Relaxed point defects in Bi4SiSe7 (P-3m1)

Each is one defect in a periodic cell, named by the atoms that it adds and removes. Nearby atoms may have rearranged, and its site needn't be the most stable one. Unless it was free, the lattice is the bulk crystal's, which may come from another functional.

One Bi vacancy (Bi27Se49Si7, charge +1), loosely relaxed in r2SCAN+rVV10:
83
Lattice="8.1851 7.0885 0 10.2313 -3.5442 0 2.0463 3.5442 -22.7982" pbc="T T T"
Si 14.218 4.019 -22.749
Si 7.675 6.656 -22.713
Si 12.357 7.261 -22.657
Si 5.547 3.636 -22.559
Si 10.236 10.279 -22.544
Se 10.583 0.958 -21.479
Se 7.594 4.534 -21.53
Se 14.149 8.585 -21.542
Se 3.77 4.582 -21.392
Se 16.275 4.611 -21.357
Se 12.421 5.151 -21.399
Se 10.307 8.287 -21.346
Bi 3.934 2.386 -19.158
Bi 10.122 5.717 -19.195
Bi 14.276 5.835 -19.197
Bi 5.921 5.984 -19.155
Bi 18.454 5.954 -19.174
Bi 8.179 2.378 -19.109
Se 10.259 3.472 -17.788
Se 14.131 3.597 -17.78
Se 12.204 0.043 -17.747
Se 6.108 3.511 -17.651
Se 8.058 7.015 -17.724
Se 12.085 6.952 -17.735
Se 16.41 7.135 -17.631
Se 6.173 1.158 -14.918
Se 10.282 1.187 -14.904
Se 4.136 4.727 -14.924
Se 8.236 4.713 -14.895
Se 12.317 4.715 -14.895
Se 16.419 4.719 -14.906
Se 10.259 8.254 -14.908
Bi 4.118 2.355 -13.341
Bi 8.218 2.354 -13.324
Bi 12.31 2.355 -13.324
Bi 6.175 5.896 -13.327
Bi 10.264 5.904 -13.312
Bi 14.355 5.897 -13.32
Bi 18.441 5.899 -13.322
Se 8.206 -0.013 -11.37
Se 12.312 -0.008 -11.377
Se 6.154 3.526 -11.376
Se 10.246 3.525 -11.38
Se 14.365 3.532 -11.366
Se 8.205 7.085 -11.368
Se 12.315 7.089 -11.379
Bi 2.073 1.171 -9.451
Bi 12.303 4.714 -9.457
Bi 6.168 1.165 -9.428
Bi 10.252 1.168 -9.45
Bi 14.342 1.164 -9.44
Bi 8.201 4.711 -9.446
Bi 16.393 4.715 -9.431
Se 8.203 2.359 -7.855
Se 12.271 2.36 -7.865
Se 10.239 5.894 -7.881
Se 10.26 -1.186 -7.849
Se 4.109 2.346 -7.847
Se 6.137 5.898 -7.849
Se 14.325 5.88 -7.841
Se 8.261 0.034 -5.166
Se 8.257 7.072 -5.197
Se 4.126 -0.034 -5.148
Se 12.409 0.081 -5.122
Se 6.236 3.58 -5.113
Se 10.307 3.632 -5.116
Se 14.285 3.476 -5.011
Bi 2.039 1.21 -3.675
Bi 6.259 1.164 -3.562
Bi 8.238 4.719 -3.648
Bi 14.289 1.161 -3.469
Bi 12.323 4.786 -3.54
Bi 16.49 4.837 -3.536
Bi 10.261 1.249 -3.438
Se 6.379 -1.204 -1.572
Se 10.183 -1.047 -1.633
Se 8.166 2.236 -1.613
Se 12.323 2.336 -1.563
Se 4.033 1.965 -1.378
Se 16.695 2.596 -1.374
Se 10.062 6.291 -1.391
Si 8.285 0.048 -0.434
Si 14.892 3.699 -0.104

One Bi vacancy (Bi27Se49Si7, charge +3), loosely relaxed in r2SCAN+rVV10:
83
Lattice="8.1851 7.0885 0 10.2313 -3.5442 0 2.0463 3.5442 -22.7982" pbc="T T T"
Si 14.298 4.193 -22.743
Si 5.617 3.707 -22.625
Si 11.945 7.468 -22.498
Se 13.978 8.563 -21.686
Se 9.822 1.019 -21.583
Se 7.804 4.389 -21.597
Se 16.243 5.098 -21.554
Se 12.411 5.383 -21.474
Se 10.117 8.323 -21.372
Se 3.949 4.687 -21.343
Bi 3.862 2.494 -19.156
Bi 10.117 5.814 -19.17
Bi 5.975 6.044 -19.221
Bi 8.094 2.408 -19.104
Bi 14.238 6.007 -19.15
Bi 18.377 6.025 -18.967
Se 14.097 3.6 -17.975
Se 10.204 3.461 -17.866
Se 12.183 0.159 -17.695
Se 5.97 3.729 -17.682
Se 12.073 7.024 -17.66
Se 8.07 7.07 -17.637
Se 16.367 7.179 -17.48
Se 6.193 1.168 -14.885
Se 10.31 1.158 -14.851
Se 4.155 4.711 -14.862
Se 8.257 4.684 -14.87
Se 12.34 4.686 -14.881
Se 16.437 4.695 -14.872
Se 10.285 8.249 -14.867
Bi 4.138 2.34 -13.294
Bi 8.25 2.34 -13.286
Bi 12.339 2.342 -13.276
Bi 6.202 5.877 -13.285
Bi 10.293 5.88 -13.295
Bi 14.37 5.874 -13.308
Bi 18.465 5.877 -13.28
Se 8.219 -0.046 -11.33
Se 12.333 -0.034 -11.333
Se 6.192 3.508 -11.32
Se 10.282 3.519 -11.337
Se 14.39 3.514 -11.341
Se 8.248 7.05 -11.329
Se 12.333 7.058 -11.338
Bi 2.1 1.145 -9.411
Bi 6.187 1.136 -9.4
Bi 10.276 1.143 -9.436
Bi 14.376 1.144 -9.405
Bi 8.238 4.684 -9.404
Bi 12.344 4.687 -9.417
Bi 16.431 4.683 -9.41
Se 10.271 -1.209 -7.828
Se 4.125 2.334 -7.804
Se 8.221 2.32 -7.823
Se 12.295 2.323 -7.833
Se 6.181 5.851 -7.802
Se 10.3 5.871 -7.813
Se 14.384 5.854 -7.801
Se 8.316 7.073 -5.274
Se 4.267 0.024 -5.166
Se 12.275 -0.01 -5.158
Se 14.319 3.398 -5.201
Se 10.298 3.483 -5.232
Se 8.32 0.026 -5.121
Se 6.229 3.423 -5.137
Bi 8.277 4.702 -3.746
Bi 12.33 4.704 -3.745
Bi 10.285 1.126 -3.565
Bi 14.339 1.148 -3.6
Bi 2.026 1.197 -3.552
Bi 16.523 4.662 -3.619
Bi 6.186 1.114 -3.546
Se 10.198 -1.32 -1.665
Se 16.37 2.3 -1.609
Se 6.246 -1.569 -1.55
Se 12.622 2.527 -1.505
Se 4.099 1.968 -1.424
Se 10.241 6.028 -1.444
Se 8.472 2.768 -1.337
Si 14.665 3.33 -0.378
Si 10.294 -3.4 -0.133
Si 6.24 3.276 -0.084
Si 7.77 -0.412 -0.03

One Bi vacancy (Bi27Se49Si7, charge -1), loosely relaxed in r2SCAN+rVV10:
83
Lattice="8.1851 7.0885 0 10.2313 -3.5442 0 2.0463 3.5442 -22.7982" pbc="T T T"
Si 20.077 6.903 -22.785
Si 14.088 3.327 -22.682
Si 12.673 6.779 -22.662
Si 8.351 6.968 -22.632
Si 16.24 6.645 -22.398
Se 9.838 0.861 -21.566
Se 4.036 4.844 -21.373
Se 14.494 7.94 -21.401
Se 16.385 4.631 -21.277
Se 12.443 4.717 -21.322
Se 8.235 4.868 -21.34
Se 10.107 8.274 -21.345
Bi 10.214 5.738 -19.293
Bi 4.007 2.313 -19.245
Bi 8.267 2.326 -19.227
Bi 14.328 5.726 -19.151
Bi 18.492 5.866 -19.229
Bi 5.972 5.863 -19.132
Se 12.336 0.046 -17.894
Se 10.311 3.414 -17.894
Se 14.23 3.436 -17.687
Se 6.092 3.483 -17.701
Se 8.188 6.998 -17.724
Se 12.271 7.059 -17.717
Se 16.417 7.136 -17.673
Se 8.235 4.745 -14.953
Se 12.322 4.75 -14.951
Se 16.422 4.756 -14.956
Se 10.279 8.303 -14.954
Se 6.185 1.21 -14.939
Se 10.291 1.215 -14.949
Se 4.136 4.744 -14.944
Bi 4.118 2.39 -13.36
Bi 8.222 2.393 -13.367
Bi 12.311 2.391 -13.368
Bi 6.173 5.931 -13.376
Bi 10.264 5.941 -13.375
Bi 14.361 5.93 -13.369
Bi 18.445 5.933 -13.376
Se 8.212 0.031 -11.414
Se 12.302 0.03 -11.406
Se 6.167 3.577 -11.415
Se 10.262 3.575 -11.409
Se 14.357 3.577 -11.411
Se 8.209 7.117 -11.416
Se 12.306 7.111 -11.415
Bi 2.063 1.206 -9.466
Bi 6.158 1.205 -9.459
Bi 10.252 1.209 -9.456
Bi 14.341 1.21 -9.464
Bi 8.203 4.758 -9.461
Bi 12.295 4.757 -9.458
Bi 16.389 4.753 -9.468
Se 10.244 -1.156 -7.876
Se 4.095 2.392 -7.88
Se 8.185 2.395 -7.876
Se 12.282 2.399 -7.874
Se 16.373 2.398 -7.881
Se 10.236 5.934 -7.875
Se 14.338 5.942 -7.869
Se 4.098 0.024 -5.098
Se 12.31 0.078 -5.121
Se 6.159 3.613 -5.136
Se 14.317 3.617 -5.066
Se 8.161 7.093 -5.102
Se 8.301 0.063 -5.034
Se 10.231 3.615 -5.045
Bi 14.323 1.203 -3.633
Bi 8.15 4.798 -3.581
Bi 10.223 1.15 -3.466
Bi 1.987 1.19 -3.456
Bi 12.233 4.872 -3.464
Bi 6.077 1.194 -3.401
Bi 16.32 4.769 -3.38
Se 6.194 -1.033 -1.588
Se 4.021 2.307 -1.562
Se 10.221 6.072 -1.556
Se 10.216 -1.134 -1.543
Se 8.118 2.282 -1.504
Se 16.274 2.425 -1.461
Se 12.622 2.574 -1.326
Si 7.935 0.192 -0.186
Si 3.672 0.285 -0.136

One Bi vacancy (Bi27Se49Si7, charge -3), relaxed in r2SCAN+rVV10:
83
Lattice="8.1851 7.0885 0 10.2313 -3.5442 0 2.0463 3.5442 -22.7982" pbc="T T T"
Si 14.348 3.813 -22.776
Si 8.238 6.777 -22.752
Si 16.618 6.913 -22.771
Si 12.45 7.071 -22.504
Se 10.219 1.036 -21.307
Se 4.044 4.707 -21.296
Se 8.219 4.809 -21.286
Se 16.348 4.76 -21.319
Se 12.399 4.856 -21.272
Se 10.267 8.234 -21.27
Se 14.246 8.197 -21.246
Bi 4.096 2.325 -19.314
Bi 6.122 5.869 -19.305
Bi 18.445 5.897 -19.278
Bi 10.218 5.954 -19.279
Bi 8.181 2.329 -19.201
Bi 12.264 2.36 -19.248
Bi 14.329 5.939 -19.234
Se 12.262 0.01 -17.702
Se 10.198 3.53 -17.685
Se 14.271 3.499 -17.696
Se 6.143 3.55 -17.686
Se 8.141 7.053 -17.697
Se 12.259 7.094 -17.662
Se 16.415 7.129 -17.641
Se 16.346 4.693 -14.955
Se 6.173 1.189 -14.912
Se 10.296 1.186 -14.865
Se 4.117 4.727 -14.934
Se 8.234 4.708 -14.936
Se 12.271 4.714 -14.923
Se 10.236 8.304 -14.938
Bi 8.293 2.304 -13.385
Bi 4.096 2.466 -13.401
Bi 10.31 5.848 -13.396
Bi 14.239 5.841 -13.409
Bi 6.053 5.867 -13.399
Bi 18.431 6.01 -13.385
Se 8.188 0 -11.383
Se 12.258 -0.036 -11.363
Se 6.127 3.537 -11.395
Se 10.232 3.559 -11.354
Se 14.358 3.56 -11.358
Se 12.283 7.083 -11.388
Se 8.186 7.087 -11.338
Bi 2.008 1.225 -9.525
Bi 6.134 1.181 -9.454
Bi 10.231 1.156 -9.477
Bi 14.333 1.19 -9.483
Bi 8.243 4.712 -9.541
Bi 12.255 4.729 -9.482
Bi 16.332 4.672 -9.517
Se 10.251 -1.162 -7.854
Se 8.169 2.342 -7.873
Se 4.091 2.375 -7.864
Se 12.26 2.364 -7.881
Se 16.316 2.371 -7.87
Se 10.198 5.867 -7.873
Se 14.292 5.918 -7.865
Se 4.065 -0.034 -5.135
Se 8.237 0.02 -5.124
Se 12.327 0.036 -5.124
Se 14.31 3.547 -5.1
Se 6.206 3.576 -5.114
Se 10.263 3.553 -5.091
Se 8.205 7.061 -5.104
Bi 8.185 4.731 -3.556
Bi 2.027 1.181 -3.506
Bi 6.147 1.154 -3.542
Bi 10.268 1.153 -3.513
Bi 14.315 1.206 -3.513
Bi 12.272 4.774 -3.533
Bi 16.361 4.757 -3.489
Se 10.18 -1.179 -1.505
Se 6.224 -1.132 -1.545
Se 8.087 2.208 -1.515
Se 4.099 2.311 -1.482
Se 12.33 2.295 -1.49
Se 16.396 2.453 -1.497
Se 10.268 6.056 -1.509
Si 8.028 0.013 -0.272
Si 3.74 0.166 -0.084
Si 10.105 -3.462 0.001

One Si vacancy (Bi28Se49Si6, atomic moments summing to 1.2 μB), loosely relaxed in r2SCAN+rVV10:
83
Lattice="8.1851 7.0885 0 10.2313 -3.5442 0 2.0463 3.5442 -22.7982" pbc="T T T"
Si 16.29 6.868 -22.753
Si 10.01 3.252 -22.727
Si 13.837 3.256 -22.619
Se 4.052 4.802 -21.402
Se 10.25 8.201 -21.405
Se 10.127 1.239 -21.292
Se 12.325 4.577 -21.341
Se 8.099 4.664 -21.317
Se 16.344 4.765 -21.33
Se 14.282 8.23 -21.321
Bi 8.202 2.347 -19.378
Bi 6.036 5.868 -19.377
Bi 10.167 5.903 -19.38
Bi 14.329 5.859 -19.432
Bi 18.352 5.86 -19.392
Bi 12.2 2.336 -19.284
Bi 4.049 2.36 -19.251
Se 14.27 3.53 -17.758
Se 6.026 3.556 -17.755
Se 16.345 7.022 -17.799
Se 8.158 7.055 -17.812
Se 12.19 7.079 -17.802
Se 12.215 -0.049 -17.736
Se 10.165 3.548 -17.73
Se 6.158 1.179 -14.961
Se 10.248 1.176 -14.951
Se 8.196 4.727 -14.951
Se 12.297 4.728 -14.952
Se 16.391 4.72 -14.951
Se 14.334 1.182 -14.949
Se 10.25 8.269 -14.946
Bi 4.098 2.365 -13.361
Bi 8.19 2.361 -13.363
Bi 12.281 2.364 -13.36
Bi 6.137 5.906 -13.356
Bi 10.236 5.909 -13.356
Bi 14.33 5.907 -13.364
Bi 18.42 5.906 -13.356
Se 8.181 -0.003 -11.399
Se 12.277 -0.003 -11.4
Se 6.139 3.536 -11.4
Se 10.23 3.54 -11.402
Se 14.321 3.546 -11.404
Se 8.181 7.086 -11.403
Se 12.279 7.086 -11.403
Bi 2.039 1.175 -9.447
Bi 6.13 1.176 -9.439
Bi 10.222 1.174 -9.446
Bi 14.321 1.177 -9.45
Bi 8.18 4.719 -9.446
Bi 12.269 4.72 -9.44
Bi 16.361 4.719 -9.444
Se 10.21 -1.186 -7.857
Se 4.069 2.363 -7.853
Se 12.262 2.355 -7.853
Se 6.125 5.899 -7.858
Se 10.212 5.905 -7.852
Se 8.162 2.356 -7.849
Se 14.302 5.905 -7.841
Se 10.299 3.541 -5.068
Se 8.257 7.136 -5.062
Se 8.273 0.016 -5.003
Se 12.303 0.036 -4.979
Se 4.113 0.072 -5.005
Se 14.441 3.532 -5.049
Se 6.186 3.553 -5.042
Bi 16.417 4.735 -3.556
Bi 8.265 4.754 -3.513
Bi 2.116 1.226 -3.411
Bi 6.136 1.23 -3.376
Bi 10.293 1.192 -3.418
Bi 14.435 1.229 -3.429
Bi 12.263 4.748 -3.427
Se 6.196 -1.157 -1.484
Se 4.123 2.332 -1.472
Se 12.357 2.437 -1.488
Se 8.129 2.51 -1.461
Se 10.33 5.838 -1.523
Se 10.208 -1.112 -1.389
Se 16.415 2.293 -1.401
Si 6.628 3.844 -0.179
Si 10.479 3.82 -0.097
Si 4.183 0.258 -0.035

One Si vacancy (Bi28Se49Si6, charge +2), relaxed in r2SCAN+rVV10:
83
Lattice="8.1851 7.0885 0 10.2313 -3.5442 0 2.0463 3.5442 -22.7982" pbc="T T T"
Si 6.564 3.418 -22.756
Si 13.818 3.233 -22.664
Si 16.106 6.928 -22.58
Si 10.202 3 -22.506
Se 11.96 4.384 -21.511
Se 9.728 7.943 -21.462
Se 8.439 4.338 -21.402
Se 14.403 8.298 -21.361
Se 3.889 4.75 -21.261
Se 10.16 1.067 -21.226
Se 16.146 4.877 -21.228
Bi 5.893 5.799 -19.453
Bi 8.173 2.23 -19.261
Bi 12.153 2.2 -19.257
Bi 3.889 2.294 -19.302
Bi 18.207 5.645 -19.296
Bi 14.222 5.844 -19.236
Bi 10.131 5.793 -19.147
Se 5.898 3.47 -17.867
Se 14.299 3.464 -17.752
Se 12.152 -0.122 -17.712
Se 8.038 6.93 -17.715
Se 16.184 6.918 -17.671
Se 12.099 7.1 -17.66
Se 10.123 3.467 -17.603
Se 6.162 1.214 -14.928
Se 10.253 1.186 -14.929
Se 14.349 1.205 -14.927
Se 8.196 4.746 -14.926
Se 16.406 4.739 -14.906
Se 12.311 4.752 -14.94
Se 10.246 8.296 -14.91
Bi 4.107 2.389 -13.337
Bi 8.201 2.385 -13.342
Bi 12.295 2.387 -13.349
Bi 6.148 5.925 -13.327
Bi 10.245 5.931 -13.347
Bi 14.341 5.936 -13.343
Bi 18.43 5.929 -13.32
Se 8.187 0.028 -11.388
Se 12.296 0.035 -11.391
Se 6.155 3.562 -11.39
Se 10.245 3.57 -11.403
Se 14.326 3.574 -11.396
Se 8.192 7.11 -11.387
Se 12.288 7.111 -11.395
Bi 2.055 1.21 -9.458
Bi 10.24 1.213 -9.464
Bi 14.342 1.202 -9.455
Bi 12.285 4.747 -9.454
Bi 8.197 4.753 -9.456
Bi 6.143 1.206 -9.439
Bi 16.373 4.753 -9.448
Se 10.222 -1.143 -7.88
Se 4.081 2.394 -7.863
Se 8.188 2.395 -7.857
Se 12.285 2.379 -7.874
Se 6.153 5.937 -7.86
Se 10.227 5.941 -7.867
Se 14.301 5.934 -7.851
Se 8.214 0.108 -5.151
Se 10.443 3.585 -5.158
Se 12.393 0.052 -5.057
Se 6.182 3.611 -5.104
Se 14.452 3.564 -5.103
Se 8.377 7.307 -5.097
Se 4.096 0.159 -4.987
Bi 16.42 4.85 -3.684
Bi 10.353 1.223 -3.611
Bi 8.347 4.84 -3.589
Bi 2.121 1.288 -3.481
Bi 6.219 1.355 -3.468
Bi 12.31 4.75 -3.473
Bi 14.521 1.289 -3.417
Se 16.585 2.387 -1.593
Se 8.317 2.576 -1.617
Se 10.302 5.821 -1.592
Se 12.217 2.494 -1.513
Se 6.39 -1.025 -1.358
Se 9.931 -1.074 -1.325
Se 4.713 2.707 -1.121
Si 6.633 3.869 -0.614
Si 10.367 3.746 -0.311

One Si vacancy (Bi28Se49Si6, charge -2), loosely relaxed in r2SCAN+rVV10:
83
Lattice="8.1851 7.0885 0 10.2313 -3.5442 0 2.0463 3.5442 -22.7982" pbc="T T T"
Si 16.427 6.927 -22.753
Si 10.144 3.421 -22.678
Se 4.108 4.766 -21.362
Se 10.167 1.245 -21.325
Se 8.207 4.676 -21.311
Se 12.253 4.652 -21.307
Se 16.426 4.83 -21.296
Se 10.208 8.251 -21.342
Se 14.271 8.253 -21.304
Bi 10.199 5.918 -19.46
Bi 8.211 2.362 -19.432
Bi 12.241 2.366 -19.358
Bi 6.088 5.876 -19.426
Bi 14.307 5.909 -19.415
Bi 4.096 2.359 -19.344
Bi 18.393 5.888 -19.311
Se 10.19 3.548 -17.791
Se 14.3 3.536 -17.797
Se 6.08 3.575 -17.803
Se 8.154 7.077 -17.8
Se 12.236 7.116 -17.796
Se 16.329 7.07 -17.774
Se 12.286 0.009 -17.739
Se 6.162 1.193 -14.953
Se 10.255 1.18 -14.956
Se 8.207 4.732 -14.952
Se 12.301 4.734 -14.955
Se 16.393 4.727 -14.953
Se 10.256 8.275 -14.952
Se 14.347 1.187 -14.948
Bi 4.1 2.368 -13.358
Bi 8.195 2.366 -13.366
Bi 12.286 2.366 -13.363
Bi 6.145 5.913 -13.363
Bi 10.24 5.913 -13.364
Bi 14.332 5.911 -13.367
Bi 18.426 5.913 -13.364
Se 8.187 0.005 -11.399
Se 12.276 0.005 -11.406
Se 6.144 3.545 -11.398
Se 10.234 3.547 -11.4
Se 14.32 3.551 -11.406
Se 8.189 7.086 -11.395
Se 12.277 7.09 -11.401
Bi 2.037 1.179 -9.437
Bi 6.133 1.18 -9.436
Bi 10.225 1.18 -9.438
Bi 14.32 1.181 -9.442
Bi 8.178 4.726 -9.44
Bi 12.27 4.729 -9.435
Bi 16.365 4.725 -9.447
Se 10.207 -1.182 -7.852
Se 4.072 2.369 -7.851
Se 12.259 2.363 -7.852
Se 6.117 5.906 -7.858
Se 14.305 5.903 -7.851
Se 8.164 2.36 -7.848
Se 10.209 5.911 -7.846
Se 8.166 7.094 -5.066
Se 4.146 0.017 -5.027
Se 8.241 -0.014 -4.981
Se 12.302 0.02 -5.005
Se 10.275 3.529 -5.001
Se 14.392 3.531 -4.989
Se 6.179 3.565 -5.021
Bi 2.068 1.206 -3.487
Bi 8.216 4.718 -3.475
Bi 6.149 1.172 -3.388
Bi 14.37 1.199 -3.382
Bi 12.263 4.719 -3.364
Bi 16.373 4.728 -3.442
Bi 10.278 1.156 -3.318
Se 10.296 -1.169 -1.47
Se 6.165 -1.134 -1.497
Se 4.025 2.263 -1.503
Se 12.307 2.406 -1.489
Se 8.203 2.463 -1.496
Se 10.312 5.871 -1.467
Se 16.345 2.322 -1.436
Si 4.014 0.058 -0.096
Si 10.277 3.689 -0.059
Si 12.081 -0.277 -0.026
Si 6.383 3.777 -0.011

One Si vacancy (Bi28Se49Si6, charge -1, atomic moments summing to 0.6 μB), loosely relaxed in r2SCAN+rVV10:
83
Lattice="8.1851 7.0885 0 10.2313 -3.5442 0 2.0463 3.5442 -22.7982" pbc="T T T"
Si 10.031 3.282 -22.726
Si 13.939 3.33 -22.669
Si 16.213 6.925 -22.64
Se 10.197 8.18 -21.4
Se 10.107 1.244 -21.321
Se 12.307 4.621 -21.278
Se 8.124 4.669 -21.331
Se 4.047 4.804 -21.34
Se 16.36 4.83 -21.288
Se 14.311 8.167 -21.335
Bi 8.217 2.346 -19.366
Bi 6.026 5.876 -19.415
Bi 10.177 5.899 -19.431
Bi 14.297 5.86 -19.389
Bi 12.232 2.349 -19.339
Bi 4.041 2.381 -19.29
Bi 18.368 5.852 -19.344
Se 14.268 3.516 -17.756
Se 6.032 3.557 -17.786
Se 16.365 7.037 -17.765
Se 8.15 7.071 -17.805
Se 12.176 7.093 -17.808
Se 12.269 -0.028 -17.735
Se 10.166 3.551 -17.748
Se 6.154 1.183 -14.948
Se 10.252 1.177 -14.941
Se 14.338 1.181 -14.933
Se 8.196 4.729 -14.937
Se 12.288 4.726 -14.943
Se 16.385 4.718 -14.941
Se 10.242 8.269 -14.938
Bi 4.092 2.362 -13.354
Bi 8.189 2.362 -13.36
Bi 12.279 2.362 -13.352
Bi 10.235 5.91 -13.352
Bi 14.325 5.905 -13.365
Bi 18.418 5.908 -13.354
Bi 6.136 5.906 -13.348
Se 8.175 -0.002 -11.402
Se 12.274 -0.004 -11.411
Se 6.137 3.532 -11.402
Se 10.227 3.54 -11.407
Se 14.317 3.548 -11.405
Se 8.18 7.084 -11.397
Se 12.276 7.086 -11.405
Bi 2.036 1.174 -9.456
Bi 10.219 1.173 -9.459
Bi 14.318 1.176 -9.461
Bi 8.175 4.72 -9.455
Bi 16.361 4.719 -9.458
Bi 6.129 1.176 -9.443
Bi 12.266 4.72 -9.45
Se 10.209 -1.187 -7.876
Se 4.066 2.367 -7.869
Se 8.166 2.354 -7.865
Se 12.256 2.353 -7.875
Se 6.117 5.9 -7.876
Se 10.205 5.904 -7.868
Se 14.3 5.896 -7.86
Se 10.287 3.529 -5.061
Se 6.17 3.561 -5.057
Se 8.196 7.124 -5.072
Se 8.253 -0.033 -5.011
Se 12.272 0.032 -4.979
Se 4.109 0.063 -5.042
Se 14.42 3.5 -5.016
Bi 2.075 1.211 -3.456
Bi 8.245 4.75 -3.492
Bi 16.41 4.746 -3.488
Bi 6.133 1.221 -3.421
Bi 10.274 1.152 -3.375
Bi 14.429 1.215 -3.403
Bi 12.248 4.726 -3.439
Se 6.167 -1.107 -1.485
Se 10.216 -1.143 -1.458
Se 4.138 2.259 -1.492
Se 8.129 2.506 -1.464
Se 12.305 2.455 -1.504
Se 10.325 5.829 -1.51
Se 16.422 2.243 -1.449
Si 6.577 3.799 -0.174
Si 4.24 0.225 -0.11
Si 10.47 3.781 -0.134

One Si vacancy (Bi28Se49Si6, charge +1, atomic moments summing to 0.6 μB), relaxed in r2SCAN+rVV10:
83
Lattice="8.1851 7.0885 0 10.2313 -3.5442 0 2.0463 3.5442 -22.7982" pbc="T T T"
Si 9.96 3.304 -22.657
Si 16.117 6.923 -22.658
Si 13.881 3.386 -22.492
Se 10.111 8.059 -21.45
Se 16.167 4.745 -21.37
Se 4.001 4.893 -21.358
Se 10.085 1.258 -21.299
Se 8.135 4.623 -21.323
Se 12.281 4.643 -21.317
Se 14.295 8.172 -21.35
Bi 18.326 5.828 -19.385
Bi 5.966 5.878 -19.38
Bi 3.982 2.339 -19.304
Bi 8.191 2.324 -19.331
Bi 12.16 2.335 -19.31
Bi 14.277 5.85 -19.35
Bi 10.108 5.892 -19.324
Se 12.173 -0.064 -17.774
Se 5.937 3.522 -17.81
Se 16.353 6.993 -17.775
Se 8.115 7.066 -17.78
Se 12.145 7.124 -17.783
Se 10.13 3.527 -17.685
Se 14.236 3.508 -17.731
Se 6.156 1.181 -14.947
Se 10.248 1.173 -14.936
Se 14.329 1.18 -14.936
Se 8.188 4.727 -14.937
Se 12.286 4.73 -14.946
Se 16.386 4.717 -14.936
Se 10.241 8.271 -14.93
Bi 4.094 2.363 -13.35
Bi 8.187 2.361 -13.353
Bi 14.324 5.906 -13.361
Bi 12.276 2.362 -13.349
Bi 6.133 5.904 -13.346
Bi 10.231 5.908 -13.349
Bi 18.415 5.907 -13.344
Se 8.178 -0.004 -11.401
Se 12.278 -0.001 -11.412
Se 6.138 3.531 -11.403
Se 10.227 3.541 -11.405
Se 14.317 3.548 -11.406
Se 8.177 7.081 -11.398
Se 12.276 7.084 -11.408
Bi 2.039 1.174 -9.466
Bi 10.222 1.173 -9.459
Bi 14.322 1.174 -9.464
Bi 8.178 4.719 -9.459
Bi 12.268 4.719 -9.455
Bi 16.361 4.718 -9.459
Bi 6.13 1.173 -9.449
Se 10.214 -1.189 -7.879
Se 4.067 2.362 -7.873
Se 8.169 2.351 -7.864
Se 12.267 2.352 -7.872
Se 6.125 5.901 -7.873
Se 10.207 5.908 -7.872
Se 14.299 5.898 -7.861
Se 6.21 3.568 -5.084
Se 10.328 3.558 -5.125
Se 8.304 -0.04 -5.03
Se 12.338 0.025 -5.023
Se 4.116 0.09 -5.029
Se 14.519 3.558 -4.993
Se 8.291 7.162 -5.033
Bi 6.178 1.232 -3.467
Bi 10.343 1.187 -3.478
Bi 8.298 4.756 -3.512
Bi 12.259 4.756 -3.473
Bi 16.472 4.753 -3.498
Bi 14.488 1.209 -3.429
Bi 2.13 1.263 -3.412
Se 6.154 -1.098 -1.456
Se 16.46 2.207 -1.458
Se 8.184 2.459 -1.481
Se 12.307 2.459 -1.488
Se 10.347 5.812 -1.518
Se 10.366 -0.983 -1.374
Se 4.291 2.337 -1.427
Si 6.592 3.726 -0.325
Si 10.472 3.773 -0.16
Si 4.329 0.181 -0.139
